Relaxed structures from a DFT study of the Σ83 (119)[1-10] symmetric tilt grain boundary in rock-salt HfN

They can include metastable forms and reference structures, such as a clean host or a free molecule. Learned potentials proposed many of the starting structures, and made any amorphous part.

One form of the boundary (48 Hf and 48 N atoms), relaxed in r2SCAN:
96
Lattice="3.1999 0 0 1.5999 14.5762 0 0 0 25.5762" pbc="T T T"
Hf 3.2 9.828 0.242
N 1.6 11.447 0.447
Hf 3.2 13.025 0.68
N 3.2 0.055 0.886
Hf 1.6 1.68 1.086
N 3.2 3.247 1.339
Hf 1.6 4.841 1.517
N 3.2 6.367 1.866
Hf 1.6 7.902 2.105
N 3.2 9.447 2.531
Hf 1.6 11.044 2.687
N 3.2 12.684 2.853
Hf 1.6 14.296 3.118
N 1.6 1.321 3.35
Hf 3.2 2.946 3.597
N 1.6 4.5 3.754
Hf 3.2 5.951 4.356
N 1.6 7.526 4.373
Hf 3.2 9.053 4.679
N 1.6 10.593 4.975
Hf 3.2 12.249 5.051
N 1.6 13.947 5.197
Hf 1.6 1.053 5.64
N 3.2 2.486 5.647
N 3.2 5.8 6.436
Hf 3.2 3.739 7.282
Hf 1.6 10.363 7.267
N 3.2 11.902 7.272
Hf 1.6 13.467 7.265
N 3.2 8.711 7.358
Hf 1.6 6.874 7.473
Hf 1.6 1.009 8.921
N 3.2 2.418 8.932
N 1.6 13.868 9.352
Hf 3.2 12.196 9.483
N 1.6 10.544 9.571
Hf 3.2 8.907 9.688
N 1.6 7.424 10.051
Hf 3.2 5.835 10.263
N 1.6 4.351 10.855
Hf 3.2 2.839 10.976
N 1.6 1.213 11.218
Hf 1.6 14.177 11.441
N 3.2 12.57 11.676
Hf 1.6 10.944 11.871
N 3.2 9.359 11.98
Hf 1.6 7.822 12.34
N 3.2 6.273 12.553
Hf 1.6 4.749 13.03
N 3.2 3.129 13.235
Hf 1.6 1.552 13.468
N 1.6 14.521 13.674
Hf 3.2 12.896 13.874
N 1.6 11.329 14.127
Hf 3.2 9.735 14.305
N 1.6 8.21 14.654
Hf 3.2 6.674 14.893
N 1.6 5.129 15.319
Hf 3.2 3.532 15.475
N 1.6 1.892 15.642
Hf 3.2 0.281 15.906
N 3.2 13.255 16.138
Hf 1.6 11.63 16.385
N 3.2 10.076 16.542
Hf 1.6 8.625 17.144
N 3.2 7.051 17.161
Hf 1.6 5.523 17.467
Hf 1.6 2.327 17.839
N 3.2 3.983 17.763
N 3.2 0.629 17.985
N 1.6 12.09 18.435
Hf 3.2 13.523 18.428
N 1.6 8.776 19.224
Hf 3.2 1.11 20.053
N 1.6 2.674 20.06
Hf 3.2 4.213 20.055
N 1.6 5.865 20.146
Hf 1.6 10.837 20.07
Hf 3.2 7.702 20.261
N 1.6 12.158 21.72
Hf 3.2 13.568 21.709
N 3.2 0.708 22.14
Hf 1.6 2.38 22.271
N 3.2 4.032 22.359
Hf 1.6 5.669 22.476
N 3.2 7.152 22.839
Hf 1.6 8.742 23.051
N 3.2 10.225 23.643
Hf 1.6 11.737 23.764
N 3.2 13.363 24.006
Hf 3.2 0.399 24.229
N 1.6 2.007 24.464
Hf 3.2 3.632 24.659
N 1.6 5.217 24.768
Hf 3.2 6.754 25.128
N 1.6 8.304 25.341

One form of the boundary (52 Hf and 52 N atoms), relaxed in r2SCAN:
104
Lattice="3.1999 0 0 1.5999 14.5762 0 0 0 27.3276" pbc="T T T"
Hf 3.2 9.772 0.259
N 1.6 11.366 0.494
Hf 3.2 12.95 0.77
N 1.6 14.54 0.925
Hf 1.6 1.547 1.111
N 3.2 3.148 1.283
Hf 1.6 4.716 1.552
N 3.2 6.283 1.835
Hf 1.6 7.863 2.079
N 3.2 9.428 2.493
Hf 1.6 11.024 2.729
N 3.2 12.558 3.058
Hf 1.6 14.147 3.174
N 1.6 1.184 3.322
Hf 3.2 2.769 3.544
N 1.6 4.385 3.799
Hf 3.2 6.035 4.138
N 1.6 7.549 4.323
Hf 3.2 9.079 4.584
N 1.6 10.565 5.124
Hf 3.2 12.118 5.32
Hf 1.6 0.79 5.527
N 1.6 13.729 5.473
N 3.2 2.44 5.642
Hf 1.6 4.187 6.052
N 3.2 5.464 6.1
N 1.6 0.56 7.741
Hf 3.2 2.087 7.741
N 3.2 11.959 7.761
Hf 1.6 13.594 7.778
Hf 1.6 10.373 8.215
N 3.2 8.774 8.408
Hf 1.6 7.211 8.839
N 3.2 5.699 9.173
Hf 1.6 4.15 9.429
N 3.2 2.524 9.834
Hf 1.6 0.898 9.969
N 1.6 13.882 10.092
Hf 3.2 12.295 10.203
N 1.6 10.727 10.409
Hf 3.2 9.2 10.714
N 1.6 7.596 10.971
Hf 3.2 6.015 11.37
N 1.6 4.442 11.675
Hf 3.2 2.86 11.929
N 1.6 1.28 12.203
Hf 1.6 14.248 12.353
N 3.2 12.668 12.486
Hf 1.6 11.092 12.697
N 3.2 9.512 12.978
Hf 1.6 7.942 13.254
N 3.2 6.371 13.551
Hf 1.6 4.805 13.923
N 3.2 3.21 14.158
Hf 1.6 1.626 14.434
N 3.2 0.036 14.589
Hf 3.2 13.029 14.775
N 1.6 11.428 14.947
Hf 3.2 9.86 15.216
N 1.6 8.293 15.499
Hf 3.2 6.713 15.743
N 1.6 5.148 16.157
Hf 3.2 3.553 16.393
N 1.6 2.018 16.722
Hf 3.2 0.429 16.838
N 3.2 13.393 16.986
Hf 1.6 11.807 17.208
N 3.2 10.191 17.463
Hf 1.6 8.541 17.802
N 3.2 7.027 17.986
Hf 1.6 5.497 18.248
N 3.2 4.012 18.788
Hf 1.6 2.458 18.984
N 3.2 0.848 19.137
Hf 3.2 13.786 19.191
N 1.6 12.136 19.306
Hf 3.2 10.389 19.716
N 1.6 9.112 19.763
Hf 3.2 0.982 21.442
N 1.6 2.617 21.425
Hf 1.6 12.489 21.405
N 3.2 14.016 21.405
Hf 3.2 4.203 21.879
N 1.6 5.803 22.072
Hf 3.2 7.365 22.503
N 1.6 8.878 22.836
Hf 3.2 10.426 23.093
N 1.6 12.052 23.498
Hf 3.2 13.678 23.633
N 3.2 0.694 23.756
Hf 1.6 2.281 23.867
N 3.2 3.85 24.072
Hf 1.6 5.376 24.378
N 3.2 6.98 24.635
Hf 1.6 8.561 25.034
N 3.2 10.135 25.339
Hf 1.6 11.717 25.593
N 3.2 13.296 25.866
Hf 3.2 0.328 26.017
N 1.6 1.909 26.149
Hf 3.2 3.484 26.36
N 1.6 5.064 26.642
Hf 3.2 6.634 26.917
N 1.6 8.205 27.214

One form of the boundary (50 Hf and 50 N atoms), relaxed in r2SCAN:
100
Lattice="3.1999 0 0 1.5999 14.5762 0 0 0 25.75" pbc="T T T"
N 2.4 14.505 0.794
Hf 4 12.771 0.872
Hf 2.4 1.476 1.073
N 0.8 3.103 1.191
Hf 2.4 4.731 1.232
N 0.8 6.309 1.307
Hf 2.4 7.947 1.674
N 2.4 12.119 2.546
Hf 4 10.364 2.772
N 4 8.267 3.257
Hf 2.4 14.277 3.274
N 2.4 1.438 3.411
Hf 0.8 3.01 3.491
N 2.4 4.546 3.465
Hf 0.8 6.151 3.484
N 4 13.33 4.635
Hf 2.4 11.789 4.806
Hf 2.4 8.51 4.89
N 4 10.207 5.054
N 0.8 6.796 5.547
Hf 2.4 5.096 5.723
N 0.8 3.464 5.824
Hf 2.4 1.984 6.261
N 0.8 0.508 6.58
Hf 4 13.586 6.78
N 2.4 11.996 7.052
Hf 4 10.408 7.229
N 2.4 8.801 7.337
Hf 0.8 7.216 7.609
N 2.4 5.622 7.924
Hf 0.8 4.001 8.112
N 2.4 2.41 8.388
Hf 0.8 0.866 8.794
N 4 13.91 9.111
Hf 2.4 12.333 9.302
N 4 10.751 9.494
Hf 2.4 9.188 9.687
N 4 7.561 9.853
Hf 2.4 5.962 10.113
N 0.8 4.381 10.378
Hf 2.4 2.775 10.665
N 0.8 1.232 11.066
Hf 4 14.305 11.39
N 2.4 12.737 11.625
Hf 4 11.139 11.748
N 2.4 9.517 11.896
Hf 4 7.902 12.084
N 2.4 6.319 12.3
Hf 0.8 4.696 12.609
N 2.4 3.127 12.742
N 2.4 0.071 13.669
Hf 0.8 1.805 13.747
Hf 2.4 13.1 13.948
Hf 2.4 9.845 14.107
N 4 11.474 14.066
N 4 8.267 14.182
Hf 2.4 6.629 14.549
N 2.4 2.457 15.421
Hf 0.8 4.213 15.647
Hf 2.4 0.299 16.149
N 0.8 6.309 16.132
N 2.4 10.03 16.34
N 2.4 13.138 16.286
Hf 4 8.425 16.359
Hf 4 11.566 16.366
N 0.8 1.246 17.51
Hf 2.4 2.788 17.681
Hf 2.4 6.067 17.765
N 0.8 4.369 17.929
N 4 7.78 18.422
Hf 2.4 9.48 18.598
N 4 11.112 18.699
Hf 2.4 12.592 19.136
N 4 14.068 19.455
Hf 0.8 0.991 19.655
N 2.4 2.581 19.927
Hf 0.8 4.168 20.104
N 2.4 5.775 20.212
Hf 4 7.36 20.484
N 2.4 8.954 20.799
Hf 4 10.575 20.987
N 2.4 12.166 21.263
Hf 4 13.71 21.669
N 0.8 0.666 21.986
Hf 2.4 2.244 22.177
N 0.8 3.825 22.369
Hf 2.4 5.389 22.562
N 0.8 7.015 22.728
Hf 2.4 8.614 22.988
N 4 10.196 23.253
Hf 2.4 11.801 23.54
N 4 13.344 23.941
Hf 0.8 0.271 24.265
N 2.4 1.839 24.5
Hf 0.8 3.437 24.623
N 2.4 5.059 24.771
Hf 0.8 6.675 24.959
N 2.4 8.257 25.175
Hf 4 9.881 25.484
N 2.4 11.449 25.617

One form of the boundary (104 Hf and 104 N atoms), relaxed in r2SCAN:
208
Lattice="6.3998 0 0 1.5999 14.5762 0 0 0 26.9613" pbc="T T T"
Hf 3.213 7.913 0.159
Hf 6.386 7.906 0.16
N 1.598 9.442 0.569
N 4.801 9.446 0.557
Hf 3.216 11.013 0.783
Hf 6.382 11.013 0.782
N 1.601 12.572 1.042
N 4.798 12.581 1.042
Hf 3.196 14.169 1.141
Hf 6.402 14.169 1.142
N 3.2 1.244 1.271
N 6.4 1.241 1.27
Hf 1.6 2.848 1.535
Hf 4.801 2.847 1.531
N 3.199 4.439 1.806
N 6.4 4.439 1.825
Hf 1.6 6.032 2.194
Hf 4.797 6.032 2.173
N 3.208 7.573 2.393
N 6.391 7.574 2.391
Hf 1.6 9.078 2.688
Hf 4.799 8.978 3.085
N 3.212 10.553 3.207
N 6.388 10.551 3.214
Hf 4.799 12.137 3.32
Hf 1.599 12.161 3.288
N 3.199 13.765 3.391
N 6.399 13.764 3.392
Hf 3.199 0.827 3.465
Hf 6.399 0.837 3.462
N 1.602 2.474 3.598
N 4.797 2.477 3.597
Hf 3.204 4.095 4.074
Hf 6.394 4.1 4.07
N 4.798 5.686 4.281
N 1.601 5.756 4.314
N 4.797 8.623 5.245
N 3.2 0.5 5.666
N 6.399 0.5 5.659
Hf 1.6 2.031 5.661
Hf 4.799 2.031 5.663
Hf 3.2 6.676 5.661
Hf 6.4 6.676 5.663
Hf 3.199 10.291 5.664
Hf 6.399 10.291 5.661
N 1.6 11.916 5.66
N 4.799 11.916 5.664
Hf 3.2 13.546 5.662
Hf 6.4 13.546 5.662
N 1.597 8.623 6.08
N 1.599 5.686 7.043
N 4.801 5.756 7.01
Hf 3.195 4.1 7.254
Hf 6.404 4.095 7.251
N 1.597 2.477 7.728
N 4.802 2.474 7.727
Hf 3.2 0.837 7.862
Hf 6.399 0.827 7.859
N 3.199 13.764 7.932
N 6.399 13.765 7.933
Hf 1.599 12.137 8.004
Hf 4.799 12.161 8.036
N 3.188 10.551 8.11
N 6.412 10.553 8.118
Hf 1.599 8.978 8.239
Hf 4.8 9.078 8.637
N 3.191 7.574 8.933
N 6.407 7.573 8.931
Hf 4.8 6.032 9.13
Hf 1.597 6.032 9.151
N 3.201 4.439 9.499
N 6.399 4.439 9.518
Hf 1.601 2.847 9.793
Hf 4.8 2.848 9.79
N 3.2 1.241 10.054
N 6.4 1.244 10.054
Hf 3.203 14.169 10.182
Hf 6.396 14.169 10.183
N 1.599 12.581 10.282
N 4.801 12.572 10.282
Hf 3.182 11.013 10.542
Hf 6.416 11.013 10.541
N 1.601 9.446 10.767
N 4.798 9.442 10.755
Hf 3.186 7.906 11.164
Hf 6.413 7.913 11.165
N 1.603 6.334 11.401
N 4.797 6.345 11.38
Hf 3.205 4.784 11.742
Hf 6.393 4.79 11.783
N 1.6 3.196 12.034
N 4.799 3.193 12.031
Hf 3.199 1.6 12.249
Hf 6.401 1.592 12.253
N 1.6 0 12.402
N 4.8 0 12.402
Hf 1.6 12.977 12.556
Hf 4.799 12.984 12.552
N 3.2 11.38 12.771
N 6.4 11.383 12.774
Hf 4.806 9.786 13.022
Hf 1.595 9.792 13.063
N 3.197 8.242 13.403
N 6.403 8.231 13.425
Hf 1.614 6.67 13.641
Hf 4.787 6.663 13.64
N 3.199 5.13 14.038
N 6.402 5.134 14.05
Hf 1.617 3.563 14.263
Hf 4.784 3.563 14.264
N 3.201 1.995 14.523
N 6.399 2.004 14.523
Hf 1.597 0.407 14.623
Hf 4.804 0.407 14.621
N 1.599 13.336 14.751
N 4.8 13.332 14.751
Hf 3.199 11.729 15.012
Hf 6.399 11.728 15.015
N 1.599 10.137 15.306
N 4.8 10.137 15.287
Hf 3.203 8.544 15.654
Hf 6.4 8.544 15.675
N 1.608 7.002 15.872
N 4.792 7.003 15.874
Hf 6.4 5.498 16.168
Hf 3.201 5.598 16.566
N 1.612 4.025 16.695
N 4.787 4.023 16.687
Hf 3.201 2.439 16.801
Hf 6.401 2.415 16.769
N 1.6 0.812 16.873
N 4.801 0.811 16.872
Hf 1.6 13.74 16.943
Hf 4.801 13.75 16.946
N 3.202 12.1 17.077
N 6.398 12.102 17.078
Hf 1.605 10.477 17.551
Hf 4.796 10.481 17.554
N 6.398 8.82 17.795
N 3.201 8.89 17.762
N 3.203 5.953 18.725
Hf 1.6 1.03 19.142
Hf 4.8 1.03 19.143
N 3.2 2.66 19.145
N 6.4 2.66 19.14
Hf 1.601 4.286 19.141
Hf 4.8 4.286 19.144
Hf 1.6 7.9 19.143
Hf 4.799 7.9 19.142
Hf 3.2 12.545 19.143
Hf 6.4 12.545 19.142
N 1.6 14.076 19.139
N 4.8 14.076 19.146
N 6.402 5.953 19.56
N 3.198 8.82 20.49
N 6.401 8.89 20.524
Hf 1.596 10.481 20.731
Hf 4.805 10.477 20.735
N 3.198 12.102 21.207
N 6.402 12.1 21.208
Hf 1.601 13.75 21.34
Hf 4.8 13.74 21.343
N 1.601 0.811 21.414
N 4.8 0.812 21.413
Hf 3.201 2.415 21.517
Hf 6.401 2.439 21.485
N 1.588 4.023 21.598
N 4.812 4.025 21.591
Hf 6.401 5.598 21.72
Hf 3.2 5.498 22.117
N 1.592 7.003 22.412
N 4.808 7.002 22.414
Hf 3.2 8.544 22.611
Hf 6.403 8.544 22.632
N 1.601 10.137 22.999
N 4.799 10.137 22.98
Hf 3.2 11.728 23.27
Hf 6.399 11.729 23.274
N 1.6 13.332 23.534
N 4.799 13.336 23.535
Hf 1.604 0.407 23.664
Hf 4.797 0.407 23.663
N 3.199 2.004 23.763
N 6.401 1.995 23.763
Hf 1.584 3.563 24.022
Hf 4.817 3.563 24.023
N 3.202 5.134 24.236
N 6.399 5.13 24.248
Hf 1.587 6.663 24.646
Hf 4.814 6.67 24.645
N 3.203 8.231 24.861
N 6.397 8.242 24.882
Hf 4.795 9.792 25.223
Hf 1.606 9.786 25.264
N 3.2 11.383 25.512
N 6.4 11.38 25.514
Hf 1.599 12.984 25.734
Hf 4.8 12.977 25.729
N 1.6 0 25.883
N 4.8 0 25.883
Hf 3.201 1.592 26.032
Hf 6.399 1.6 26.037
N 1.6 3.193 26.254
N 4.8 3.196 26.252
Hf 3.194 4.79 26.502
Hf 6.405 4.784 26.544
N 1.597 6.345 26.905
N 4.803 6.334 26.884

One form of the boundary (52 Hf and 52 N atoms), relaxed in r2SCAN:
104
Lattice="3.1999 0 0 1.5999 14.5762 0 0 0 27.4881" pbc="T T T"
Hf 2.397 13.471 0.384
N 2.397 0.46 0.666
Hf 0.797 2.043 0.956
N 2.398 3.604 1.261
Hf 0.798 5.194 1.544
N 2.398 6.781 1.65
Hf 3.998 8.328 1.824
N 2.397 9.943 1.968
Hf 3.997 11.546 2.204
N 2.397 13.134 2.54
Hf 2.397 0.186 2.921
N 0.797 1.701 3.239
Hf 2.398 3.247 3.445
Hf 2.399 6.385 3.931
N 0.799 4.762 4.002
N 3.998 8.002 4.075
Hf 2.397 9.643 4.191
N 3.996 11.169 4.387
Hf 2.395 12.59 4.63
N 2.4 9.305 6.24
N 2.4 6.289 6.29
Hf 4 7.92 6.287
Hf 0.801 4.686 6.395
N 2.402 3.12 6.68
Hf 0.803 1.556 7.15
N 2.404 0.071 7.508
Hf 2.405 13.09 7.749
N 4.003 11.493 8.064
Hf 2.402 9.983 8.186
N 4.002 8.314 8.466
N 0.802 5.078 8.686
Hf 2.402 6.67 8.676
Hf 2.402 3.571 9.055
N 0.803 1.975 9.254
Hf 2.403 0.418 9.688
N 2.403 13.409 9.917
Hf 4.003 11.846 10.273
N 2.403 10.251 10.484
Hf 4.002 8.657 10.67
N 2.402 7.103 10.909
Hf 0.802 5.502 11.024
N 2.403 3.918 11.306
Hf 0.803 2.328 11.523
N 2.403 0.759 11.928
Hf 2.403 13.745 12.163
N 4.003 12.183 12.503
Hf 2.402 10.611 12.738
N 4.002 9.036 12.977
Hf 2.402 7.453 13.14
N 0.803 5.856 13.296
Hf 2.403 4.281 13.536
N 0.803 2.687 13.724
Hf 2.403 1.105 14.129
N 2.403 14.116 14.41
Hf 4.002 12.533 14.7
N 2.402 10.972 15.005
Hf 4.002 9.383 15.288
N 2.402 7.796 15.394
Hf 0.802 6.248 15.568
N 2.403 4.633 15.712
Hf 0.803 3.03 15.948
N 2.403 1.443 16.284
Hf 2.403 14.39 16.665
N 4.002 12.875 16.983
Hf 2.402 11.329 17.189
Hf 2.401 8.192 17.675
N 4.001 9.814 17.746
N 0.802 6.574 17.819
Hf 2.402 4.934 17.935
N 0.804 3.407 18.131
Hf 2.405 1.987 18.374
N 2.4 5.271 19.984
Hf 0.8 6.656 20.031
N 2.399 8.287 20.034
Hf 3.999 9.89 20.139
N 2.398 11.456 20.424
Hf 3.997 13.02 20.894
N 2.396 14.505 21.252
Hf 2.394 1.486 21.493
N 0.797 3.083 21.808
Hf 2.398 4.593 21.93
N 0.798 6.262 22.21
Hf 2.398 7.906 22.42
N 3.998 9.498 22.43
Hf 2.398 11.005 22.799
N 3.997 12.601 22.998
Hf 2.397 14.158 23.432
N 2.397 1.167 23.661
Hf 0.797 2.731 24.017
N 2.397 4.325 24.228
Hf 0.798 5.92 24.414
N 2.398 7.473 24.653
Hf 3.997 9.074 24.768
N 2.397 10.658 25.05
Hf 3.997 12.248 25.268
N 2.397 13.818 25.672
Hf 2.397 0.831 25.907
N 0.797 2.393 26.247
Hf 2.397 3.965 26.482
N 0.797 5.54 26.721
Hf 2.398 7.123 26.884
N 3.997 8.72 27.04
Hf 2.397 10.295 27.28
N 3.997 11.889 27.468

The cleaved cell (48 Hf and 48 N atoms, net moment 0.1 μB), relaxed in r2SCAN with forces of up to 0.13 eV/Å left:
96
Lattice="3.1999 0 0 1.5999 14.5762 0 0 0 38.5762" pbc="T T F"
N 3.201 2.081 7.209
Hf 1.601 0.803 7.39
N 1.601 13.699 7.507
Hf 3.201 12.194 7.911
N 1.601 10.608 7.975
Hf 3.201 9.076 8.406
N 1.601 7.496 8.49
Hf 3.201 5.99 8.936
Hf 3.201 2.875 9.103
N 1.601 4.417 9.079
N 1.601 1.195 9.477
Hf 1.601 14.136 9.816
N 3.201 12.556 9.973
Hf 1.601 11.003 10.306
N 3.201 9.413 10.471
Hf 1.601 7.864 10.845
N 3.201 6.264 11.003
Hf 1.601 4.692 11.407
N 3.201 3.102 11.459
Hf 1.601 1.556 11.733
N 1.601 14.551 12.025
Hf 3.201 12.927 12.19
N 1.601 11.352 12.552
Hf 3.201 9.731 12.717
N 1.601 8.218 13.14
Hf 3.201 6.661 13.266
N 1.601 5.13 13.688
Hf 3.201 3.522 13.789
N 1.601 1.881 13.936
Hf 3.201 0.295 14.234
N 3.201 13.268 14.466
Hf 1.601 11.658 14.784
N 3.201 10.096 14.931
N 3.201 7.035 15.53
Hf 1.601 8.628 15.516
Hf 1.601 5.509 15.842
N 3.201 3.968 16.094
Hf 1.601 2.326 16.158
N 3.201 0.648 16.313
N 1.601 12.115 16.815
Hf 3.201 13.565 16.774
N 1.601 8.771 17.595
Hf 3.201 1.115 18.394
N 1.601 2.666 18.386
Hf 3.201 4.2 18.405
Hf 1.601 10.831 18.424
N 1.601 5.856 18.458
Hf 3.201 7.669 18.619
N 1.601 12.18 20.034
Hf 3.201 13.577 20.06
N 3.201 0.702 20.482
Hf 1.601 2.371 20.608
N 3.201 4.018 20.692
Hf 1.601 5.648 20.806
N 3.201 7.148 21.142
Hf 1.601 8.731 21.375
N 3.201 10.229 21.922
Hf 1.601 11.738 22.09
N 3.201 13.362 22.329
Hf 3.201 0.389 22.574
N 1.601 1.984 22.825
Hf 3.201 3.608 22.972
N 1.601 5.197 23.104
Hf 3.201 6.737 23.421
N 1.601 8.292 23.702
Hf 3.201 9.828 24.075
N 1.601 11.44 24.359
Hf 3.201 13.04 24.582
N 3.201 0.032 24.839
Hf 1.601 1.644 25.038
N 3.201 3.215 25.232
Hf 1.601 4.786 25.404
N 3.201 6.353 25.685
Hf 1.601 7.914 26.051
N 3.201 9.513 26.268
Hf 1.601 11.075 26.587
N 3.201 12.69 26.777
Hf 1.601 14.278 27.108
N 1.601 1.287 27.344
Hf 3.201 2.906 27.508
N 1.601 4.441 27.633
Hf 3.201 5.933 27.969
N 1.601 7.526 28.3
Hf 3.201 9.123 28.466
N 1.601 10.709 28.771
Hf 3.201 12.348 29.026
N 1.601 13.949 29.288
Hf 1.601 0.991 29.595
N 3.201 2.449 29.651
N 3.201 5.785 30.18
Hf 1.601 7.252 30.398
N 3.201 8.755 30.793
Hf 1.601 10.364 30.867
Hf 3.201 3.948 30.972
N 3.201 11.864 31.333
Hf 1.601 13.376 31.367

The cleaved cell (48 Hf and 48 N atoms), relaxed in r2SCAN with forces of up to 0.13 eV/Å left:
96
Lattice="3.1999 0 0 1.5999 14.5762 0 0 0 38.5762" pbc="T T F"
N 1.601 13.455 6.699
Hf 3.201 12.195 6.902
N 1.601 10.497 7.047
Hf 3.201 9.011 7.464
N 1.601 7.431 7.566
Hf 3.201 5.916 8.029
N 1.601 4.351 8.085
N 1.601 1.249 8.535
Hf 3.201 2.828 8.49
Hf 1.601 14.282 8.595
N 3.201 12.591 8.982
Hf 1.601 10.968 9.344
N 3.201 9.39 9.518
Hf 1.601 7.838 9.889
N 3.201 6.263 10.111
Hf 1.601 4.697 10.439
N 3.201 3.097 10.597
Hf 1.601 1.519 10.839
N 1.601 14.5 10.964
Hf 3.201 12.932 11.216
N 1.601 11.364 11.569
Hf 3.201 9.74 11.754
N 1.601 8.212 12.172
Hf 3.201 6.642 12.347
Hf 3.201 3.51 12.825
N 1.601 5.114 12.751
N 1.601 1.888 13.04
Hf 3.201 0.282 13.267
N 3.201 13.26 13.496
Hf 1.601 11.655 13.802
N 3.201 10.092 13.967
N 3.201 7.033 14.59
Hf 1.601 8.632 14.557
Hf 1.601 5.512 15.006
N 3.201 3.942 15.101
Hf 1.601 2.311 15.233
N 3.201 0.626 15.349
N 1.601 12.099 15.834
Hf 3.201 13.537 15.819
N 1.601 8.779 16.635
Hf 3.201 1.083 17.435
N 1.601 2.626 17.449
Hf 3.201 4.17 17.431
N 1.601 5.847 17.458
Hf 1.601 10.838 17.462
Hf 3.201 7.677 17.65
N 1.601 12.148 19.1
Hf 3.201 13.547 19.099
N 3.201 0.69 19.524
Hf 1.601 2.367 19.648
N 3.201 4.009 19.736
Hf 1.601 5.648 19.813
N 3.201 7.144 20.203
Hf 1.601 8.727 20.409
N 3.201 10.214 20.994
Hf 1.601 11.731 21.156
N 3.201 13.348 21.376
Hf 3.201 0.368 21.616
N 1.601 1.982 21.829
Hf 3.201 3.616 22.03
N 1.601 5.202 22.119
Hf 3.201 6.724 22.483
N 1.601 8.281 22.774
Hf 3.201 9.818 23.145
N 1.601 11.425 23.428
Hf 3.201 13.03 23.633
N 3.201 0.029 23.903
Hf 1.601 1.644 24.019
N 3.201 3.201 24.273
Hf 1.601 4.789 24.433
N 3.201 6.346 24.775
Hf 1.601 7.903 25.15
N 3.201 9.508 25.342
Hf 1.601 11.076 25.662
N 3.201 12.691 25.856
Hf 1.601 14.274 26.163
N 1.601 1.272 26.318
Hf 3.201 2.889 26.52
N 1.601 4.433 26.666
Hf 3.201 5.904 27.08
N 1.601 7.498 27.392
Hf 3.201 9.103 27.548
N 1.601 10.719 27.86
Hf 3.201 12.367 28.112
N 1.601 13.965 28.352
N 3.201 2.433 28.531
Hf 1.601 1.033 28.738
N 3.201 5.758 29.36
Hf 1.601 7.212 29.48
N 3.201 8.765 29.868
Hf 1.601 10.385 29.945
Hf 3.201 3.721 30.072
N 3.201 11.87 30.397
Hf 1.601 13.413 30.507
Hf 1.601 1.509 31.805
N 3.201 2.723 31.877
